Relaxed crystal structures

P2Se3 (P21/c), relaxed in r2SCAN+rVV10:
{"group": "P2_1/c", "cell": {"a": 4.422, "b": 9.961, "c": 12.255, "beta": 110.57}, "sites": [["P", "4e", 0.0953, 0.1794, 0.4884], ["P", "4e", 0.3677, 0.2015, 0.7689], ["Se", "4e", 0.1648, 0.6272, 0.5941], ["Se", "4e", 0.2788, 0.0997, 0.3477], ["Se", "4e", 0.4798, 0.7065, 0.3761]]}
